Relaxed structures from a DFT study of the D513 Ni2Al3(11-20) / 7 atomic planes of N-terminated rock-salt TiN(111) / D513 Ni2Al3(11-20) junction

They can include metastable forms and reference structures, such as a clean host or a free molecule. Learned potentials proposed many of the starting structures, and made any amorphous part.

The stack (Al90N56Ni60Ti42), relaxed in r2SCAN under constraints:
248
Lattice="4.9723 0 0 0 20.859 0 0 0 40" pbc="T T F"
Al 0.303 1.6 6.5
Ni 2.803 1.605 6.5
Al 3.532 3.921 6.5
Al 1.789 6.243 6.5
Ni 4.261 6.237 6.5
Al 0.303 8.553 6.5
Ni 2.803 8.558 6.5
Al 3.532 10.874 6.5
Al 1.789 13.196 6.5
Ni 4.261 13.19 6.5
Al 0.303 15.506 6.5
Ni 2.803 15.511 6.5
Al 3.532 17.827 6.5
Al 1.789 20.149 6.5
Ni 4.261 20.143 6.5
Al 3.532 0.445 8.49
Al 1.789 2.766 8.49
Ni 4.261 2.761 8.49
Al 0.303 5.076 8.49
Ni 2.803 5.082 8.49
Al 3.532 7.398 8.49
Al 1.789 9.719 8.49
Ni 4.261 9.714 8.49
Al 0.303 12.029 8.49
Ni 2.803 12.035 8.49
Al 3.532 14.351 8.49
Al 1.789 16.672 8.49
Ni 4.261 16.667 8.49
Al 0.303 18.982 8.49
Ni 2.803 18.988 8.49
Al 0.274 1.613 10.441
Al 0.224 8.562 10.376
Al 1.814 13.13 10.45
Al 1.82 20.143 10.393
Ni 2.779 1.586 10.505
Al 3.582 3.923 10.485
Al 1.795 6.2 10.471
Ni 4.278 6.268 10.55
Ni 2.733 8.541 10.498
Al 3.568 10.886 10.487
Ni 4.283 13.214 10.502
Al 0.288 15.544 10.461
Ni 2.779 15.474 10.505
Al 3.538 17.799 10.476
Ni 4.298 20.16 10.471
Al 1.704 9.843 12.25
Al 0.302 18.947 12.323
Al 1.815 2.824 12.364
Ni 2.827 5.034 12.444
Ni 0.861 7.568 12.444
Al 1.883 16.732 12.45
Ni 2.782 19.032 12.368
Ni 1.121 0.44 12.513
Al 3.6 0.429 12.495
Ni 4.198 9.707 12.541
Al 0.222 12.044 12.531
Ni 2.745 12.026 12.543
Ni 1.109 14.338 12.451
Al 3.577 14.38 12.509
Ni 4.298 2.767 12.573
Al 0.333 5.135 12.604
Al 3.38 7.399 12.571
Ni 4.377 16.669 12.578
Ni 2 6.44 14.303
Ni 2.642 1.577 14.381
Ni 2.789 15.806 14.487
Al 2.818 4.166 14.648
Al 0.323 8.606 14.621
Al 0.318 2.635 14.698
Al 2.932 10.194 14.668
Al 2.741 13.022 14.708
Al 0.352 14.579 14.69
Al 0.259 17.434 14.697
Al 2.857 19.009 14.685
Al 0.331 20.567 14.688
N 1.153 19.006 15.586
N 1.098 1.139 15.715
N 3.657 2.686 15.732
N 1.169 4.023 15.729
N 3.699 8.72 15.72
N 1.237 10.019 15.669
N 3.685 14.47 15.729
N 1.106 16.055 15.721
N 3.681 20.44 15.732
N 3.545 5.576 15.774
N 1.094 7.199 15.776
N 3.572 11.613 15.784
N 1.182 13.168 15.775
N 3.662 17.608 15.771
Ti 4.384 7.077 16.819
Ti 4.457 4.179 16.945
Ti 1.886 5.658 16.899
Ti 2.015 8.589 16.937
Ti 4.413 1.133 17.001
Ti 2.004 2.609 17.012
Ti 4.509 10.129 16.987
Ti 1.918 11.563 16.979
Ti 4.49 13.02 16.963
Ti 2.015 14.606 17.025
Ti 4.411 16.04 17.032
Ti 2.004 17.521 17.01
Ti 2.002 20.528 17.001
Ti 4.511 19.036 17.09
N 2.8 1.145 18.225
N 0.292 2.645 18.194
N 2.767 4.133 18.185
N 0.271 5.632 18.165
N 2.78 7.106 18.155
N 0.301 8.605 18.169
N 2.801 10.103 18.193
N 0.309 11.596 18.212
N 2.794 13.075 18.208
N 0.311 14.567 18.222
N 2.802 16.069 18.249
N 0.335 17.533 18.241
N 2.812 19.023 18.233
N 0.335 20.523 18.232
Ti 1.136 1.146 19.424
Ti 3.585 5.625 19.373
Ti 1.104 7.135 19.412
Ti 3.58 8.591 19.436
Ti 1.128 10.099 19.426
Ti 3.637 11.598 19.435
Ti 3.625 20.54 19.429
Ti 3.602 2.655 19.471
Ti 1.113 4.121 19.465
Ti 1.103 13.062 19.46
Ti 3.612 14.561 19.47
Ti 1.159 16.07 19.459
Ti 3.635 17.525 19.482
Ti 1.154 19.036 19.522
N 1.937 8.592 20.646
N 4.446 1.157 20.7
N 1.939 2.657 20.67
N 4.403 4.137 20.663
N 1.927 5.638 20.662
N 4.404 7.127 20.654
N 4.429 10.093 20.673
N 1.945 11.585 20.688
N 4.431 13.065 20.684
N 1.938 14.558 20.703
N 4.438 16.056 20.726
N 1.959 17.555 20.739
N 4.468 19.029 20.729
N 1.971 20.528 20.71
Ti 0.227 5.625 21.805
Ti 2.734 1.192 21.884
Ti 0.325 2.669 21.894
Ti 2.737 4.133 21.894
Ti 2.735 7.139 21.885
Ti 0.329 8.62 21.863
Ti 2.724 10.055 21.87
Ti 0.25 11.64 21.932
Ti 2.822 13.097 21.916
Ti 0.231 14.532 21.908
Ti 0.281 20.482 21.949
Ti 2.724 16.073 21.958
Ti 2.852 19.003 21.996
Ti 0.356 17.584 22.076
N 1.077 7.053 23.124
N 3.558 11.492 23.12
N 1.168 13.048 23.111
N 3.646 17.461 23.12
N 1.192 19.086 23.117
N 1.082 1.116 23.163
N 3.641 2.662 23.18
N 1.057 4.221 23.163
N 3.634 8.605 23.174
N 1.055 10.189 23.168
N 3.503 14.642 23.227
N 1.041 15.941 23.175
N 3.569 20.636 23.166
N 3.585 5.654 23.308
Al 4.422 1.165 24.197
Al 4.408 4.093 24.207
Al 1.881 5.652 24.21
Al 4.48 7.226 24.198
Al 4.389 10.082 24.205
Al 1.998 11.638 24.187
Al 1.809 14.467 24.227
Al 1.92 20.489 24.247
Al 4.419 16.053 24.274
Ni 1.956 8.851 24.408
Ni 2.101 2.217 24.516
Ni 2.763 18.222 24.602
Ni 0.449 1.028 26.321
Ni 0.371 7.985 26.316
Al 1.373 17.255 26.323
Al 4.416 19.518 26.292
Al 1.146 3.366 26.4
Ni 3.626 3.354 26.382
Al 2.864 7.922 26.445
Al 1.171 10.273 26.385
Ni 3.639 10.315 26.446
Ni 2.003 12.627 26.354
Al 4.526 12.609 26.365
Ni 0.552 14.947 26.354
Al 2.932 0.97 26.532
Ni 1.968 5.621 26.527
Ni 3.893 17.083 26.454
Ni 1.921 19.621 26.453
Al 4.447 5.707 26.573
Al 3.045 14.81 26.644
Ni 0.472 18.384 28.346
Ni 1.97 2.208 28.391
Ni 0.452 4.492 28.425
Al 1.211 6.853 28.418
Al 4.461 9.108 28.434
Ni 1.97 9.178 28.39
Ni 0.467 11.438 28.394
Al 2.935 11.523 28.446
Al 1.182 13.766 28.408
Ni 2.017 16.111 28.397
Al 2.955 18.453 28.424
Al 1.166 20.73 28.411
Al 4.475 2.181 28.454
Al 2.929 4.509 28.502
Al 4.525 16.09 28.521
Ni 0.489 1.031 30.405
Al 2.961 1.026 30.405
Al 1.218 3.347 30.405
Ni 1.947 5.663 30.405
Al 4.447 5.669 30.405
Ni 0.489 7.984 30.405
Al 2.961 7.979 30.405
Al 1.218 10.3 30.405
Ni 1.947 12.616 30.405
Al 4.447 12.622 30.405
Ni 0.489 14.937 30.405
Al 2.961 14.932 30.405
Al 1.218 17.253 30.405
Ni 1.947 19.569 30.405
Al 4.447 19.575 30.405
Ni 1.947 2.187 32.395
Al 4.447 2.192 32.395
Ni 0.489 4.508 32.395
Al 2.961 4.502 32.395
Al 1.218 6.824 32.395
Ni 1.947 9.14 32.395
Al 4.447 9.145 32.395
Ni 0.489 11.461 32.395
Al 2.961 11.455 32.395
Al 1.218 13.777 32.395
Ni 1.947 16.093 32.395
Al 4.447 16.098 32.395
Ni 0.489 18.414 32.395
Al 2.961 18.408 32.395
Al 1.218 20.73 32.395

The stack (Al90N56Ni60Ti42), relaxed in r2SCAN under constraints:
248
Lattice="4.9723 0 0 0 20.859 0 0 0 40" pbc="T T F"
Ni 0.609 0.938 6.5
Al 3.081 0.933 6.5
Al 1.338 3.254 6.5
Ni 2.067 5.57 6.5
Al 4.567 5.576 6.5
Ni 0.609 7.891 6.5
Al 3.081 7.886 6.5
Al 1.338 10.207 6.5
Ni 2.067 12.523 6.5
Al 4.567 12.529 6.5
Ni 0.609 14.844 6.5
Al 3.081 14.839 6.5
Al 1.338 17.16 6.5
Ni 2.067 19.476 6.5
Al 4.567 19.482 6.5
Ni 2.067 2.094 8.49
Al 4.567 2.099 8.49
Ni 0.609 4.415 8.49
Al 3.081 4.409 8.49
Al 1.338 6.731 8.49
Ni 2.067 9.047 8.49
Al 4.567 9.052 8.49
Ni 0.609 11.368 8.49
Al 3.081 11.362 8.49
Al 1.338 13.684 8.49
Ni 2.067 16 8.49
Al 4.567 16.005 8.49
Ni 0.609 18.321 8.49
Al 3.081 18.315 8.49
Al 1.338 20.637 8.49
Al 3.048 0.941 10.392
Al 3.055 7.952 10.447
Al 4.647 12.515 10.372
Al 4.592 19.476 10.439
Ni 0.57 0.927 10.467
Al 1.331 3.286 10.477
Al 4.58 5.537 10.464
Ni 2.088 5.61 10.511
Ni 0.588 7.868 10.503
Al 1.308 10.198 10.49
Ni 2.14 12.544 10.501
Al 3.076 14.886 10.472
Al 1.279 17.165 10.48
Ni 2.086 19.501 10.504
Ni 0.594 14.816 10.551
Al 4.562 2.147 12.32
Al 3.162 11.243 12.271
Ni 2.085 2.052 12.363
Ni 3.762 6.748 12.44
Ni 4.033 13.511 12.427
Ni 2.036 16.066 12.437
Al 3.048 18.264 12.354
Al 2.967 4.362 12.463
Al 1.291 6.702 12.53
Al 4.646 9.04 12.528
Ni 2.118 9.05 12.531
Ni 0.676 11.389 12.545
Ni 3.734 20.647 12.52
Al 1.25 20.663 12.491
Ni 0.478 4.415 12.584
Al 1.513 13.692 12.578
Al 4.538 15.958 12.599
Ni 0.565 18.321 12.582
Ni 2.948 14.708 14.251
Ni 2.197 19.525 14.367
Ni 2.03 5.261 14.522
Al 4.493 12.556 14.633
Al 1.975 16.964 14.643
Al 4.471 0.599 14.686
Al 1.94 2.182 14.677
Al 4.525 3.731 14.701
Al 4.445 6.605 14.705
Al 2.041 8.147 14.728
Al 1.875 10.981 14.687
Al 4.498 18.52 14.691
N 3.643 2.161 15.591
N 1.116 0.74 15.726
N 3.699 5.121 15.733
N 1.117 6.69 15.722
N 3.566 11.149 15.675
N 1.103 12.45 15.737
N 3.631 17.135 15.725
N 1.146 18.479 15.737
N 3.703 20.027 15.71
N 1.134 3.574 15.771
N 3.611 7.999 15.791
N 1.224 9.558 15.793
N 3.703 13.964 15.793
N 1.242 15.596 15.795
Ti 2.788 12.57 16.942
Ti 0.419 14.097 16.854
Ti 2.91 15.511 16.887
Ti 2.777 0.632 16.979
Ti 2.802 3.651 17.027
Ti 0.378 5.135 17.032
Ti 2.781 6.564 17.041
Ti 0.318 8.142 16.999
Ti 2.877 9.587 16.99
Ti 0.277 11.027 16.993
Ti 0.334 16.98 16.954
Ti 2.806 18.56 17.006
Ti 0.386 20.025 17.002
Ti 0.294 2.132 17.086
N 4.47 0.642 18.216
N 1.992 2.139 18.228
N 4.467 3.638 18.247
N 4.479 6.597 18.239
N 1.997 8.085 18.235
N 4.486 9.572 18.233
N 1.998 11.071 18.195
N 4.495 12.564 18.178
N 2.023 14.063 18.17
N 4.524 15.54 18.168
N 2.032 17.041 18.189
N 4.504 18.53 18.2
N 2.002 20.021 18.218
N 1.987 5.108 18.255
Ti 1.167 3.637 19.448
Ti 1.176 9.59 19.436
Ti 3.704 14.06 19.373
Ti 1.205 15.563 19.419
Ti 3.654 20.038 19.432
Ti 1.199 0.633 19.454
Ti 3.65 2.106 19.501
Ti 3.633 5.095 19.495
Ti 1.167 6.586 19.515
Ti 3.677 8.109 19.453
Ti 3.679 11.074 19.452
Ti 1.192 12.563 19.456
Ti 3.71 17.03 19.458
Ti 1.186 18.524 19.453
N 2.837 0.633 20.698
N 0.352 2.125 20.711
N 2.829 3.612 20.731
N 0.343 5.114 20.741
N 2.835 6.591 20.738
N 0.358 8.088 20.718
N 2.852 9.587 20.696
N 0.365 11.091 20.663
N 2.872 12.572 20.659
N 0.385 14.064 20.667
N 2.883 15.556 20.664
N 0.386 17.026 20.659
N 2.862 18.522 20.688
N 0.363 20.01 20.7
Ti 2.079 14.063 21.818
Ti 4.45 0.623 21.93
Ti 2.048 2.089 21.945
Ti 4.566 9.622 21.884
Ti 1.991 11.074 21.886
Ti 4.537 12.537 21.906
Ti 4.567 15.575 21.88
Ti 1.986 17.037 21.889
Ti 4.553 18.471 21.889
Ti 2.073 20.057 21.927
Ti 4.533 3.651 21.962
Ti 1.964 5.117 22.043
Ti 4.435 6.537 22.036
Ti 2.044 8.077 21.957
N 1.12 0.627 23.146
N 3.714 2.187 23.149
N 3.622 5.043 23.128
N 1.149 6.672 23.116
N 1.283 9.517 23.128
N 3.651 11.115 23.132
N 1.234 12.669 23.106
N 1.234 3.478 23.238
N 3.74 8.185 23.158
N 1.26 15.489 23.2
N 3.652 17.034 23.157
N 1.273 18.59 23.188
N 3.746 19.911 23.167
N 3.69 14.043 23.3
Al 0.32 2.041 24.221
Al 3.086 9.648 24.248
Al 2.766 12.44 24.213
Al 0.407 14.061 24.213
Al 2.919 15.608 24.205
Al 2.917 18.506 24.227
Al 0.412 20.037 24.187
Al 2.914 3.631 24.276
Al 0.285 7.951 24.315
Ni 0.403 17.152 24.364
Ni 1.792 5.873 24.683
Ni 0.83 10.311 24.759
Al 0.138 4.664 26.278
Ni 4.016 16.199 26.323
Ni 0.681 0.022 26.398
Al 3.212 0.022 26.408
Ni 4.196 2.387 26.368
Al 3.184 6.93 26.417
Ni 4.129 9.275 26.4
Al 4.805 11.65 26.419
Al 4.821 18.531 26.383
Ni 2.619 4.509 26.532
Ni 0.661 7.001 26.5
Ni 2.348 11.62 26.459
Ni 0.691 13.89 26.507
Al 1.519 16.246 26.456
Ni 2.344 18.599 26.532
Al 1.712 2.231 26.645
Al 1.677 9.18 26.638
Al 3.143 13.983 26.603
Al 4.86 1.172 28.433
Ni 0.713 3.516 28.423
Ni 4.173 5.756 28.387
Ni 0.675 10.474 28.43
Ni 4.122 12.744 28.447
Al 4.899 15.106 28.44
Ni 0.663 17.444 28.414
Ni 4.132 19.696 28.427
Al 1.67 5.833 28.484
Al 4.844 8.119 28.458
Al 3.185 10.437 28.509
Al 1.624 12.778 28.533
Al 3.163 17.351 28.466
Al 1.625 19.79 28.492
Al 3.221 3.467 28.564
Ni 0.648 0.013 30.441
Al 3.149 0.018 30.441
Al 1.662 2.328 30.441
Ni 4.163 2.334 30.441
Al 4.892 4.65 30.441
Ni 0.648 6.966 30.441
Al 3.149 6.971 30.441
Al 1.662 9.281 30.441
Ni 4.163 9.287 30.441
Al 4.892 11.603 30.441
Ni 0.648 13.919 30.441
Al 3.149 13.924 30.441
Al 1.662 16.234 30.441
Ni 4.163 16.24 30.441
Al 4.892 18.556 30.441
Al 4.892 1.173 32.431
Ni 0.648 3.489 32.431
Al 3.149 3.495 32.431
Al 1.662 5.805 32.431
Ni 4.163 5.81 32.431
Al 4.892 8.126 32.431
Ni 0.648 10.442 32.431
Al 3.149 10.448 32.431
Al 1.662 12.758 32.431
Ni 4.163 12.763 32.431
Al 4.892 15.079 32.431
Ni 0.648 17.395 32.431
Al 3.149 17.401 32.431
Al 1.662 19.711 32.431
Ni 4.163 19.716 32.431

The stack (Al90N56Ni60Ti42), relaxed in r2SCAN under constraints:
248
Lattice="4.9723 0 0 0 20.859 0 0 0 40" pbc="T T F"
Al 0.303 1.6 6.5
Ni 2.803 1.605 6.5
Al 3.532 3.921 6.5
Al 1.789 6.243 6.5
Ni 4.261 6.237 6.5
Al 0.303 8.553 6.5
Ni 2.803 8.558 6.5
Al 3.532 10.874 6.5
Al 1.789 13.196 6.5
Ni 4.261 13.19 6.5
Al 0.303 15.506 6.5
Ni 2.803 15.511 6.5
Al 3.532 17.827 6.5
Al 1.789 20.149 6.5
Ni 4.261 20.143 6.5
Al 3.532 0.445 8.49
Al 1.789 2.766 8.49
Ni 4.261 2.761 8.49
Al 0.303 5.076 8.49
Ni 2.803 5.082 8.49
Al 3.532 7.398 8.49
Al 1.789 9.719 8.49
Ni 4.261 9.714 8.49
Al 0.303 12.029 8.49
Ni 2.803 12.035 8.49
Al 3.532 14.351 8.49
Al 1.789 16.672 8.49
Ni 4.261 16.667 8.49
Al 0.303 18.982 8.49
Ni 2.803 18.988 8.49
Al 0.28 1.602 10.439
Al 0.222 8.572 10.368
Al 1.815 13.127 10.446
Al 1.823 20.139 10.392
Ni 2.787 1.578 10.505
Al 3.593 3.913 10.478
Al 1.792 6.198 10.47
Ni 2.729 8.536 10.504
Al 3.559 10.881 10.493
Ni 4.282 13.213 10.505
Al 0.29 15.544 10.463
Ni 2.783 15.469 10.513
Al 3.54 17.793 10.476
Ni 4.303 20.152 10.464
Ni 4.272 6.266 10.552
Al 1.826 2.816 12.349
Al 1.711 9.836 12.285
Al 0.314 18.927 12.317
Ni 2.83 5.01 12.435
Ni 0.821 7.576 12.412
Ni 1.102 14.331 12.431
Ni 2.79 19.027 12.36
Ni 1.147 0.434 12.525
Al 3.633 0.41 12.489
Al 0.225 12.039 12.528
Ni 2.756 12.031 12.528
Al 3.577 14.376 12.543
Al 1.918 16.71 12.465
Ni 4.309 2.757 12.588
Al 0.321 5.113 12.582
Al 3.339 7.385 12.59
Ni 4.193 9.684 12.551
Ni 4.404 16.661 12.586
Ni 1.843 6.334 14.216
Ni 2.7 1.557 14.355
Ni 2.879 15.813 14.535
Al 2.942 4.108 14.641
Al 0.422 8.496 14.641
Al 0.414 2.52 14.688
Al 3.033 10.043 14.704
Al 2.885 12.876 14.743
Al 0.469 14.417 14.713
Al 0.399 17.297 14.699
Al 2.979 18.85 14.671
Al 0.447 20.435 14.684
N 1.276 18.867 15.588
N 1.218 1.007 15.709
N 3.774 2.552 15.735
N 1.29 3.899 15.728
N 3.816 8.574 15.748
N 1.349 9.882 15.692
N 3.798 14.337 15.727
N 1.215 15.903 15.739
N 3.804 20.285 15.733
N 3.702 5.426 15.829
N 1.216 7.066 15.799
N 3.694 11.466 15.808
N 1.307 13.028 15.794
N 3.784 17.453 15.761
Ti 4.496 6.931 16.832
Ti 2.011 5.514 16.909
Ti 4.536 0.992 16.999
Ti 2.127 2.479 16.997
Ti 4.585 4.028 16.971
Ti 2.13 8.45 16.967
Ti 4.634 10.003 17.009
Ti 2.037 11.435 17.008
Ti 4.609 12.883 17.015
Ti 2.134 14.454 17.043
Ti 4.533 15.901 17.041
Ti 2.126 17.367 17.019
Ti 2.124 20.396 16.988
Ti 4.635 18.896 17.071
N 2.915 1.001 18.219
N 0.415 2.494 18.202
N 2.886 3.985 18.196
N 0.397 5.489 18.183
N 2.904 6.963 18.173
N 0.425 8.461 18.189
N 2.924 9.964 18.219
N 2.924 12.943 18.244
N 0.441 14.425 18.249
N 0.448 17.389 18.24
N 2.924 18.887 18.218
N 0.449 20.385 18.219
N 0.434 11.462 18.251
N 2.926 15.917 18.257
Ti 1.255 1.001 19.43
Ti 3.707 5.479 19.384
Ti 1.228 6.978 19.43
Ti 1.238 9.964 19.445
Ti 3.742 20.382 19.435
Ti 3.707 2.503 19.471
Ti 1.236 3.964 19.479
Ti 3.72 8.443 19.452
Ti 3.753 11.448 19.453
Ti 1.258 12.921 19.506
Ti 3.743 14.447 19.515
Ti 1.285 15.93 19.466
Ti 3.747 17.403 19.464
Ti 1.242 18.9 19.5
N 4.553 1.012 20.705
N 2.053 2.504 20.678
N 4.525 3.98 20.673
N 2.048 5.482 20.675
N 4.527 6.97 20.668
N 2.064 8.444 20.658
N 4.551 9.946 20.689
N 2.072 11.448 20.722
N 4.564 12.949 20.744
N 2.086 14.42 20.743
N 4.571 15.926 20.737
N 2.074 17.412 20.725
N 4.569 18.905 20.701
N 2.068 20.39 20.708
Ti 0.347 5.483 21.823
Ti 2.846 1.061 21.901
Ti 0.449 2.506 21.909
Ti 2.857 3.975 21.893
Ti 2.862 6.996 21.916
Ti 0.445 8.469 21.885
Ti 2.844 9.922 21.865
Ti 2.948 18.907 21.92
Ti 0.369 20.346 21.945
Ti 0.375 11.463 21.973
Ti 0.467 14.416 22.031
Ti 2.856 15.9 21.974
Ti 0.371 17.441 21.971
Ti 2.97 13.016 22.051
N 1.2 6.872 23.118
N 3.752 8.422 23.129
N 1.15 10.025 23.141
N 1.278 12.861 23.116
N 3.77 14.494 23.126
N 1.307 18.908 23.146
N 1.158 0.942 23.203
N 3.757 2.503 23.17
N 1.177 4.048 23.206
N 3.66 11.35 23.162
N 3.688 17.346 23.169
N 3.659 20.483 23.171
N 3.716 5.496 23.316
N 1.191 16.063 23.254
Al 4.483 1.027 24.244
Al 4.496 3.928 24.218
Al 2.022 5.478 24.221
Al 4.631 7.095 24.216
Al 4.327 9.886 24.242
Al 2.112 17.502 24.238
Al 2.026 20.35 24.196
Al 2.132 11.55 24.306
Al 4.486 15.884 24.286
Ni 2.043 2.355 24.374
Ni 0.671 13.635 24.7
Ni 1.606 9.169 24.752
Ni 3.407 3.29 26.33
Al 2.309 14.823 26.286
Al 2.6 0.958 26.398
Al 2.611 7.84 26.421
Ni 3.287 10.215 26.398
Al 4.237 12.558 26.419
Ni 3.228 17.101 26.378
Ni 1.77 19.457 26.391
Al 4.209 19.466 26.412
Ni 0.104 0.886 26.542
Al 0.928 3.24 26.464
Ni 1.759 5.596 26.519
Ni 0.097 7.866 26.47
Ni 1.788 12.481 26.505
Ni 4.795 14.982 26.539
Al 4.279 5.507 26.611
Al 0.77 10.301 26.637
Al 0.734 17.255 26.659
Ni 1.784 2.041 28.424
Al 2.524 4.379 28.447
Ni 1.771 9.012 28.434
Ni 3.246 13.729 28.392
Ni 1.736 15.97 28.43
Al 2.564 18.314 28.44
Ni 3.289 20.646 28.434
Al 4.258 2.134 28.474
Al 0.824 6.708 28.541
Ni 3.298 6.744 28.452
Al 4.233 9.051 28.514
Al 2.575 11.366 28.463
Al 0.777 13.652 28.488
Al 0.825 20.551 28.496
Al 4.199 16.017 28.575
Al 2.529 0.93 30.447
Ni 3.257 3.246 30.447
Al 0.786 3.251 30.447
Ni 1.8 5.567 30.447
Al 4.272 5.561 30.447
Al 2.529 7.883 30.447
Al 0.786 10.204 30.447
Ni 3.257 10.199 30.447
Ni 1.8 12.52 30.447
Al 4.272 12.514 30.447
Al 2.529 14.836 30.447
Al 0.786 17.157 30.447
Ni 3.257 17.152 30.447
Ni 1.8 19.473 30.447
Al 4.272 19.467 30.447
Ni 1.8 2.09 32.438
Al 4.272 2.084 32.438
Al 2.529 4.406 32.438
Al 0.786 6.728 32.438
Ni 3.257 6.722 32.438
Ni 1.8 9.043 32.438
Al 4.272 9.037 32.438
Al 2.529 11.359 32.438
Al 0.786 13.681 32.438
Ni 3.257 13.675 32.438
Ni 1.8 15.996 32.438
Al 4.272 15.99 32.438
Al 2.529 18.312 32.438
Al 0.786 20.634 32.438
Ni 3.257 20.628 32.438
